Computed properties of Hf3SnSi (Cmmm)

Hf3SnSi was derived from Zr3GeSi (Cmmm; itself a constructed crystal) by replacing Ge by Sn, then replacing Zr by Hf.

Method
Structure relaxed by PBEsol in the program GPAW. Relaxed separately: the machine-learned potential PET-OMat-S and r2SCAN (VASP).

Computing times, on virtual CPUs of a shared Intel Xeon server
Method | k-points | One run
PBEsol (GPAW) | 4×4×8 | 2.6 min on 4 CPUs
r2SCAN (VASP) | 4×4×8 | not given
PET-OMat-S | n/a | under 1 s on 1 CPU
One run is the wall time to compute the 10-atom cell from scratch, at fixed geometry with those k-points, plus any analysis of its bands, orbitals and charges, which differs between methods.

In a related crystal, the density of states at E_F still moved on a denser k-mesh. The density of states is a broadened average over interpolated bands, and can be 20% or more from the value at the Fermi level itself.

Structure
data_Hf3SnSi
_symmetry_space_group_name_H-M 'Cmmm'
_symmetry_Int_Tables_number 65
_cell_length_a 10.329
_cell_length_b 10.357
_cell_length_c 3.66
_cell_angle_alpha 90
_cell_angle_beta 90
_cell_angle_gamma 90
loop_
_atom_site_label
_atom_site_fract_x
_atom_site_fract_y
_atom_site_fract_z
Si1 0 0.3749 0
Sn1 0.1336 0 0
Hf1 0.25 0.25 0
Hf2 0 0.188 0.5
Hf3 0.3442 0 0.5

Properties
Formation energy (eV/atom): PBEsol gives −0.613, PET-OMat-S gives −0.534, r2SCAN gives −0.575
Volume per atom (Å³): PBEsol gives 19.58, PET-OMat-S gives 20.23, r2SCAN gives 19.88
Bulk modulus (GPa): PET-OMat-S gives 122
Density of states at E_F (states/eV per atom): PBEsol gives 0.72, r2SCAN gives 0.63

It has no band gap in PBEsol, and the states at the Fermi level are mainly Hf d.

Stability
At 0 K, PET-OMat-S finds no imaginary vibration in a supercell of 20 atoms.